Relaxed point defects in AgCuGa2O4 (P-6m2)

Each is one defect in a periodic cell, named by the atoms that it adds and removes. Nearby atoms may have rearranged, and its site needn't be the most stable one. Unless it was free, the lattice is the bulk crystal's, which may come from another functional.

One O vacancy (Ag12Cu12Ga24O47), relaxed in r2SCAN:
95
Lattice="-8.9266 -5.1538 0 8.9266 -5.1538 0 0 0 11.9235" pbc="T T T"
Ag 0 0 0.646
O -1.495 -7.72 2.1
O 1.495 -7.72 2.1
O -5.938 -5.153 2.1
O -2.976 -5.154 2.1
O 0 -5.154 2.098
O 2.976 -5.154 2.1
O 5.938 -5.153 2.1
O -4.463 -2.577 2.098
O -1.493 -2.589 2.1
O 1.493 -2.589 2.1
O 4.463 -2.577 2.098
Ga -2.984 -6.865 3.105
Ga 0 -6.869 3.09
Ga 2.984 -6.865 3.105
Ga -7.402 -4.274 3.093
Ga -4.453 -4.291 3.105
Ga -1.49 -4.306 3.105
Ga 1.49 -4.306 3.105
Ga 4.453 -4.291 3.105
Ga 7.402 -4.274 3.093
Ga 0 -1.76 3.093
Ga -2.978 -1.719 3.09
Ga 2.978 -1.719 3.09
O 0 -8.636 4.061
O -4.471 -6.012 4.111
O -1.484 -6.019 4.111
O 1.484 -6.019 4.111
O 4.471 -6.012 4.111
O -5.949 -3.435 4.113
O -2.971 -3.43 4.111
O 0 -3.438 4.113
O 2.971 -3.43 4.111
O 5.949 -3.435 4.113
O -1.448 -0.836 4.061
O 1.448 -0.836 4.061
Cu 0 -8.632 5.936
Cu -1.451 -0.838 5.936
Cu 1.451 -0.838 5.936
Cu -4.466 -6.016 5.959
Cu -1.484 -6.013 5.959
Cu 1.484 -6.013 5.959
Cu 4.466 -6.016 5.959
Cu -5.962 -3.442 5.967
Cu -2.977 -3.432 5.959
Cu 0 -3.423 5.967
Cu 2.977 -3.432 5.959
Cu 5.962 -3.442 5.967
O 0 -8.587 7.791
O -4.459 -6.016 7.803
O -1.487 -6.008 7.803
O 1.487 -6.008 7.803
O 4.459 -6.016 7.803
O -5.961 -3.441 7.812
O -2.98 -3.438 7.803
O 0 -3.425 7.812
O 2.98 -3.438 7.803
O 5.961 -3.441 7.812
O -1.49 -0.86 7.791
O 1.49 -0.86 7.791
Ga -2.972 -6.876 8.812
Ga 0 -6.874 8.802
Ga 2.972 -6.876 8.812
Ga -7.465 -4.31 8.847
Ga -4.469 -4.296 8.812
Ga -1.486 -4.289 8.812
Ga 1.486 -4.289 8.812
Ga 4.469 -4.296 8.812
Ga 7.465 -4.31 8.847
Ga -2.973 -1.717 8.802
Ga 0 -1.687 8.847
Ga 2.973 -1.717 8.802
O -1.484 -7.726 9.812
O 1.484 -7.726 9.812
O -5.949 -5.16 9.812
O -2.976 -5.154 9.813
O 0 -5.153 9.814
O 2.976 -5.154 9.813
O 5.949 -5.16 9.812
O -4.464 -2.577 9.814
O -1.494 -2.576 9.812
O 1.494 -2.576 9.812
O 4.464 -2.577 9.814
O 0 0 9.854
Ag -1.468 -7.759 11.909
Ag 1.468 -7.759 11.909
Ag -5.985 -5.156 11.909
Ag -2.976 -5.154 11.914
Ag 0 -5.151 11.913
Ag 2.976 -5.154 11.914
Ag 5.985 -5.156 11.909
Ag -4.465 -2.578 11.913
Ag 4.465 -2.578 11.913
Ag -1.473 -2.546 11.909
Ag 1.473 -2.546 11.909
